Relaxed surfaces of Hf4BiZr3O16 (P1)

Miller indices refer to the conventional cell with roughly a = 7.2 Å, b = 9.0 Å, c = 10.6 Å, alpha = 53.6°, beta = 90.0°, gamma = 89.7°. A slab's termination, or an adsorbate's site, needn't be the most stable one. Unless it was free, the lattice is the bulk crystal's, which may come from another functional.

A (01-2) slab (8 Bi, 32 Hf, 128 O and 24 Zr atoms), relaxed in r2SCAN with the first 82 atoms held:
192
Lattice="7.1882 0 0 -0.0938 25.6925 0 0 0 26.2173" pbc="T T F"
O 6.407 0.61 10.805
O 5.975 7.788 10.839
O 6.366 13.402 10.764
O 2.511 1.341 10.95
O 0.983 4.642 10.95
O 2.51 14.143 10.907
O 4.54 11.248 10.997
O 6.063 20.535 10.988
O 4.504 24.104 11.031
O 0.943 17.665 11.077
O 4.593 15.449 11.52
Zr 4.375 0.467 11.574
Hf 6.309 3.697 11.637
Bi 0.91 6.855 11.647
O 0.977 9.18 11.632
Zr 4.384 13.337 11.593
Zr 0.756 19.728 11.64
O 0.925 21.904 11.616
O 4.584 2.638 11.658
Hf 2.579 3.411 11.748
Hf 2.701 10.197 11.725
Hf 2.566 16.205 11.741
Hf 6.29 16.557 11.716
Hf 2.647 23.039 11.706
Hf 6.163 9.785 11.79
Zr 0.874 13.089 11.846
Hf 6.119 22.684 11.792
Zr 0.904 0.272 11.941
Zr 4.553 6.645 11.882
Bi 4.469 19.476 11.858
O 0.696 15.304 12.198
O 4.258 21.79 12.285
O 0.731 2.509 12.379
O 4.273 8.952 12.359
O 3.137 5.146 12.696
O 6.235 5.5 12.704
O 6.743 11.516 12.655
O 2.815 12.091 12.65
O 3.217 17.934 12.714
O 6.349 18.531 12.67
O 6.757 24.381 12.717
O 2.768 24.994 12.711
O 5.15 0.701 13.506
O 5.077 13.55 13.5
O 1.487 20.009 13.51
O 1.534 7.211 13.724
O 2.917 15.469 13.672
O 2.795 2.615 13.765
O 6.363 9.073 13.804
O 5.93 16.251 13.839
O 6.322 21.865 13.764
O 2.467 9.804 13.949
O 0.938 13.105 13.95
O 2.465 22.606 13.907
O 6.112 3.306 13.988
O 4.553 6.874 14.031
O 4.496 19.711 13.997
O 0.993 0.435 14.077
O 4.549 23.912 14.52
Zr 0.806 2.498 14.64
O 0.974 4.674 14.616
Zr 4.331 8.93 14.574
Hf 6.264 12.16 14.637
Bi 0.866 15.318 14.647
O 0.933 17.643 14.631
Zr 4.339 21.8 14.593
Hf 2.697 5.81 14.706
O 4.54 11.101 14.658
Hf 2.535 11.874 14.748
Hf 2.657 18.66 14.725
Hf 2.522 24.668 14.741
Hf 6.245 25.02 14.716
Hf 6.168 5.455 14.792
Hf 6.119 18.248 14.79
Zr 0.83 21.552 14.846
Bi 4.518 2.246 14.858
Zr 0.859 8.735 14.941
Zr 4.509 15.108 14.882
O 0.652 23.767 15.198
O 4.308 4.561 15.285
O 0.687 10.972 15.379
O 4.229 17.415 15.359
O 1.594 3.014 7.669
O 5.033 9.403 7.669
O 1.5 15.918 7.663
O 5.065 22.264 7.679
O 6.398 4.994 7.846
O 2.739 11.583 7.839
O 2.8 24.324 7.776
O 6.32 17.991 7.924
O 4.668 2.572 8.022
O 2.675 5.679 8.035
O 1.045 9.109 8.067
O 6.219 12.1 8.064
O 4.582 15.529 8.06
O 2.632 18.555 8.09
O 0.967 22.02 8.075
O 6.178 24.889 8.098
Bi 0.929 24.154 8.54
O 1.068 0.643 8.585
Zr 4.567 4.872 8.594
O 4.678 7.033 8.568
O 0.964 13.505 8.632
Zr 4.485 17.627 8.593
Hf 2.838 1.89 8.745
Zr 0.961 4.596 8.707
Zr 0.912 11.217 8.652
Hf 6.19 1.306 8.847
Hf 2.638 7.711 8.78
Hf 6.374 8.246 8.798
Bi 4.489 11.038 8.759
Hf 2.7 14.687 8.75
Zr 0.897 17.433 8.755
O 4.566 19.926 8.806
Hf 6.25 21.071 8.781
Zr 4.476 23.785 8.81
Hf 6.18 14.175 8.856
Hf 2.603 20.567 8.865
O 0.759 6.875 9.247
O 4.299 13.317 9.304
O 4.347 0.422 9.359
O 0.727 19.816 9.375
O 6.787 3.005 9.739
O 2.956 3.637 9.746
O 2.799 16.469 9.746
O 3.175 9.504 9.77
O 6.483 10.07 9.757
O 6.762 15.929 9.755
O 3.142 22.342 9.796
O 6.297 22.806 9.801
O 5.1 5.103 10.548
O 1.488 11.56 10.56
O 5.015 17.903 10.575
O 1.415 24.393 10.603
O 2.924 7.07 10.736
O 2.729 19.899 10.84
O 2.854 7.734 15.739
O 6.223 14.012 15.723
O 6.759 19.965 15.669
O 2.766 20.579 15.695
O 3.243 0.675 15.815
O 6.46 1.207 15.756
O 6.782 7.142 15.765
O 3.079 13.621 15.778
O 1.552 2.762 16.501
O 5.076 21.87 16.47
O 5.07 9.087 16.584
O 2.871 23.897 16.707
O 6.357 4.68 16.789
O 2.5 5.411 16.847
O 2.666 11.128 16.849
O 1.465 15.626 16.756
O 6.291 17.673 16.906
O 2.407 18.303 16.878
O 4.664 2.522 17.024
O 0.986 8.842 17
O 6.138 11.878 17.018
O 4.547 15.402 16.973
O 0.843 21.64 16.982
O 6.062 24.619 17.059
Zr 4.282 4.571 17.452
Zr 0.665 10.953 17.533
Zr 4.172 17.392 17.495
Hf 2.856 1.481 17.742
Hf 2.501 7.468 17.727
Hf 6.361 7.815 17.692
Hf 2.76 14.274 17.723
Hf 2.447 20.348 17.718
Hf 6.297 20.45 17.666
Hf 6.238 1.117 17.791
Zr 0.862 4.257 17.829
Hf 6.142 13.974 17.762
Bi 0.948 23.746 17.778
Zr 4.58 23.217 17.856
O 4.621 6.551 18.024
Zr 0.806 17.07 17.981
O 4.461 19.467 18.038
O 1.115 0.43 18.066
Bi 4.377 10.56 18.124
O 1.021 13.094 18.111
O 0.741 6.51 18.403
O 0.731 19.435 18.501
O 4.449 0.477 18.562
O 2.853 3.443 18.59
O 4.393 13.419 18.572
O 3.08 22.014 18.608
O 6.943 2.811 18.659
O 6.61 9.614 18.68
O 6.825 15.657 18.725
O 2.819 16.359 18.695
O 3.131 8.907 18.824
O 6.005 22.127 18.78

A (001) slab (4 Bi, 16 Hf, 64 O and 12 Zr atoms), relaxed in r2SCAN with the first 57 atoms held:
96
Lattice="7.1882 0 0 -0.0442 8.979 0 0 0 33.1248" pbc="T T F"
O 2.554 5.829 11.766
O 6.41 5.082 11.88
O 4.638 7.265 11.908
Hf 2.61 8.051 11.864
O 6.437 1.575 11.963
O 3.306 1.026 12.203
O 1.576 3.248 12.26
O 0.741 7.354 12.596
Zr 4.428 5.298 12.682
O 4.585 3.13 12.819
Zr 0.919 5.149 13.004
O 5.975 8.795 13.826
Hf 2.746 2.383 13.856
O 2.961 8.002 13.93
O 1.021 1.393 14.108
Hf 6.207 2.016 14.055
O 2.859 4.477 14.095
O 6.788 3.937 14.292
O 5.122 6.136 14.409
O 4.317 1.421 14.869
Bi 0.91 8.185 14.899
O 0.983 5.867 14.981
Zr 4.553 8.066 15.191
Hf 6.309 5.206 15.945
O 2.511 2.756 16.084
Hf 2.579 4.974 16.145
O 6.407 2.018 16.192
O 4.584 4.215 16.318
O 6.235 7.261 16.348
O 3.137 6.926 16.459
O 1.579 0.236 16.738
Zr 4.375 2.141 16.965
O 0.731 4.334 17.041
O 4.597 0.021 17.14
Zr 0.904 2.079 17.375
Hf 2.697 8.222 18.131
O 2.795 4.897 18.312
O 6.112 5.622 18.291
Hf 6.168 7.917 18.332
O 2.862 1.422 18.426
O 0.974 7.122 18.426
O 6.85 0.846 18.637
O 5.15 3.006 18.707
O 4.308 7.239 19.095
Zr 0.806 5.079 19.176
O 0.993 2.947 19.334
Bi 4.518 4.914 19.465
Hf 6.339 2.116 20.307
Hf 2.616 1.793 20.448
O 2.515 8.55 20.35
O 4.643 1.006 20.492
O 6.398 4.296 20.547
O 6.371 7.803 20.464
O 3.267 3.747 20.787
O 1.537 5.969 20.844
O 0.746 1.096 21.18
Zr 4.389 8.019 21.266
O 6.63 8.491 7.711
O 3.121 8.683 7.685
O 1.61 6.224 8.08
Zr 4.839 8.038 8.475
Zr 1.317 8.092 8.475
O 4.676 5.959 8.573
Hf 2.757 5.476 9.578
O 2.806 2.456 9.732
O 6.214 2.924 9.716
O 0.981 4.419 9.85
Hf 6.214 5.14 9.822
O 2.847 7.455 9.924
O 6.688 7.105 10.003
O 5.09 0.292 10.124
O 1.055 0.245 10.542
Zr 0.914 2.38 10.594
O 4.358 4.487 10.589
Bi 4.539 2.221 10.816
Hf 6.353 8.399 11.611
O 4.555 5.875 21.421
Zr 0.868 7.89 21.566
Hf 2.757 5.014 22.388
O 2.9 1.904 22.502
O 6.116 2.57 22.455
Hf 6.14 4.755 22.549
O 2.72 7.059 22.869
O 0.991 4.324 23.034
O 6.63 6.655 23.046
O 4.958 8.896 22.966
O 0.875 8.802 23.406
O 4.367 4.196 23.508
Bi 1.07 1.937 23.729
Zr 4.631 1.798 23.755
Hf 6.28 8.023 24.625
Hf 2.584 8.012 24.74
O 2.99 0.994 24.894
O 6.095 1.079 24.946
O 4.459 7.454 25.273
O 0.852 7.542 25.595

A (01-1) slab (6 Bi, 24 Hf, 96 O and 18 Zr atoms), relaxed in r2SCAN with the first 64 atoms held:
144
Lattice="7.1882 0 0 -0.0495 17.4886 0 0 0 29.3457" pbc="T T F"
Hf 2.579 2.458 11.732
O 1.531 10.684 11.907
O 6.801 15.128 11.876
O 2.812 15.733 11.975
O 0.731 1.461 12.198
Bi 0.91 5.868 12.222
O 4.54 10.307 12.336
Zr 4.553 5.62 12.418
O 6.366 12.469 12.476
O 0.977 8.162 12.606
O 2.51 13.175 12.744
Hf 6.163 8.73 12.866
Hf 2.701 9.147 12.873
O 3.137 4.005 12.963
O 6.235 4.351 13.031
O 5.1 16.975 12.998
O 4.273 7.812 13.284
Zr 4.384 12.263 13.281
Zr 0.874 11.975 13.488
O 0.943 16.615 13.515
O 2.795 1.327 13.582
O 4.593 14.357 13.572
O 6.112 1.97 13.92
Hf 2.566 15.063 13.919
O 6.743 10.287 14.015
Hf 6.29 15.414 13.955
O 2.815 10.854 14.109
O 0.696 14.097 14.215
O 1.534 5.862 14.33
Zr 0.806 1.063 14.424
Bi 4.518 0.777 14.595
O 4.553 5.478 14.575
O 6.363 7.683 14.729
O 0.974 3.21 14.774
O 2.467 8.379 14.997
Hf 6.168 3.949 15.081
Hf 2.697 4.313 15.057
O 5.077 12.146 15.196
O 3.217 16.6 15.174
O 6.349 17.196 15.234
O 4.308 2.984 15.413
Zr 4.331 7.411 15.462
O 0.938 11.63 15.563
O 2.917 14.007 15.695
Zr 0.859 7.155 15.79
O 4.54 9.535 15.917
O 5.93 14.749 15.994
Hf 2.535 10.281 16.139
Hf 6.264 10.582 16.079
O 1.537 1.019 16.314
O 6.806 5.462 16.284
O 2.818 6.067 16.383
O 0.687 9.284 16.605
Bi 0.866 13.691 16.629
O 4.546 0.642 16.743
Zr 4.509 13.443 16.825
O 6.371 2.803 16.883
O 0.933 15.985 17.013
O 2.515 3.51 17.151
Hf 6.119 16.553 17.273
Hf 2.657 16.97 17.28
O 5.105 7.309 17.405
O 3.093 11.828 17.37
O 6.19 12.174 17.439
O 1.657 3.013 7.574
O 0.863 0.59 8.141
O 4.658 2.544 8.051
O 6.389 4.987 8.263
Hf 2.683 1.469 8.543
O 2.729 5.474 8.501
Hf 6.22 1.116 8.658
O 5.081 9.072 8.702
O 4.351 0.129 8.816
Zr 1.005 4.252 8.881
Zr 4.573 4.452 8.899
O 1.057 8.676 9.023
O 2.754 11.149 9.208
O 4.645 6.656 9.611
Hf 2.625 7.265 9.608
Hf 6.379 7.722 9.625
O 6.246 11.613 9.603
O 6.857 2.636 9.751
O 2.74 3.065 9.817
O 1.525 15.452 9.884
O 0.791 6.356 10.043
Zr 0.958 10.666 9.989
Bi 4.496 10.486 10.08
O 4.596 14.955 10.201
O 0.983 12.904 10.369
O 6.333 17.48 10.374
O 2.508 0.549 10.547
Hf 6.192 13.525 10.731
Hf 2.701 14.056 10.728
O 3.164 8.857 10.815
O 5.005 4.301 10.878
O 6.468 9.268 10.898
Zr 4.339 16.984 10.851
O 4.294 12.584 10.991
O 0.957 4.007 11.33
Zr 0.88 16.73 11.257
O 4.558 1.713 11.524
O 2.828 6.306 11.507
Hf 6.271 2.722 11.729
O 6.196 6.786 11.822
Zr 4.351 2.638 17.591
O 4.238 15.637 17.707
O 0.952 6.935 17.833
Zr 0.877 2.323 17.858
O 4.633 4.663 18.083
O 2.686 9.292 18.056
O 6.906 0.57 18.399
Hf 2.638 5.451 18.418
O 6.18 9.931 18.355
O 2.77 1.181 18.54
Hf 6.332 5.854 18.462
Zr 0.697 8.89 18.718
O 1.427 13.594 18.743
O 0.738 4.451 18.802
O 4.558 13.361 18.911
Bi 4.406 8.545 19.193
O 6.292 15.64 19.258
O 2.41 16.193 19.318
O 5.092 2.134 19.431
Hf 2.754 12.118 19.448
Hf 6.161 11.836 19.456
O 3.041 6.92 19.594
O 6.632 7.523 19.666
O 1.033 10.938 19.681
Zr 4.174 15.214 19.794
O 0.879 2.022 20.005
O 2.929 4.211 20.136
O 4.403 11.143 20.141
Zr 0.806 14.841 20.217
Hf 6.34 0.649 20.435
Hf 2.506 0.581 20.501
O 6.001 4.775 20.481
O 6.794 13.348 20.706
O 4.454 17.117 20.693
O 2.805 13.961 20.764
Zr 4.612 3.313 20.95
Bi 0.828 3.901 21.003
O 0.743 17.015 21.109
O 3.148 1.996 21.666
O 6.11 2.128 21.771
